Relaxed crystal structures

CuGe64 (R-3m), relaxed in r2SCAN:
{"group": "R-3m", "cell": {"a": 16.112, "c": 19.731}, "sites": [["Cu", "3a", 0, 0, 0], ["Ge", "6c", 0, 0, 0.1862], ["Ge", "6c", 0, 0, 0.3114], ["Ge", "18h", 0.0831, 0.9169, 0.3538], ["Ge", "18h", 0.083, 0.917, 0.4787], ["Ge", "18h", 0.0838, 0.9162, 0.8535], ["Ge", "18h", 0.0866, 0.9134, 0.9784], ["Ge", "18h", 0.1647, 0.8353, 0.6434], ["Ge", "18h", 0.1665, 0.8335, 0.5189], ["Ge", "36i", 0.0003, 0.2504, 0.8119], ["Ge", "36i", 0.0005, 0.2501, 0.3128]]}

CuGe64Cl (R3m), no spin, relaxed in r2SCAN:
{"group": "R3m", "cell": {"a": 16.198, "c": 19.841}, "sites": [["Cu", "3a", 0, 0, 0.0042], ["Cl", "3a", 0, 0, 0.4364], ["Ge", "3a", 0, 0, 0.1823], ["Ge", "3a", 0, 0, 0.8128], ["Ge", "3a", 0, 0, 0.3066], ["Ge", "3a", 0, 0, 0.6876], ["Ge", "9b", 0.0853, 0.9147, 0.3516], ["Ge", "9b", 0.9162, 0.0838, 0.6471], ["Ge", "9b", 0.0864, 0.9136, 0.4801], ["Ge", "9b", 0.9149, 0.0851, 0.5231], ["Ge", "9b", 0.0836, 0.9164, 0.8533], ["Ge", "9b", 0.9159, 0.0841, 0.1458], ["Ge", "9b", 0.0866, 0.9134, 0.9783], ["Ge", "9b", 0.9132, 0.0868, 0.0218], ["Ge", "9b", 0.1652, 0.8348, 0.6435], ["Ge", "9b", 0.8354, 0.1646, 0.3567], ["Ge", "9b", 0.1692, 0.8308, 0.5199], ["Ge", "9b", 0.8324, 0.1676, 0.4816], ["Ge", "18c", 0.0013, 0.2501, 0.812], ["Ge", "18c", 0.9987, 0.749, 0.1875], ["Ge", "18c", 0.0007, 0.252, 0.3117], ["Ge", "18c", 1.0006, 0.7505, 0.6876]]}

CuGe64 (R-3m), relaxed in PBEsol:
{"group": "R-3m", "cell": {"a": 16.109, "c": 19.727}, "sites": [["Cu", "3a", 0, 0, 0], ["Ge", "6c", 0, 0, 0.1858], ["Ge", "6c", 0, 0, 0.311], ["Ge", "18h", 0.083, 0.917, 0.3537], ["Ge", "18h", 0.0829, 0.9171, 0.4785], ["Ge", "18h", 0.0838, 0.9162, 0.8537], ["Ge", "18h", 0.0867, 0.9133, 0.9786], ["Ge", "18h", 0.1646, 0.8354, 0.643], ["Ge", "18h", 0.1665, 0.8335, 0.5185], ["Ge", "36i", 0.0004, 0.2505, 0.8119], ["Ge", "36i", 0.0004, 0.2501, 0.3128]]}
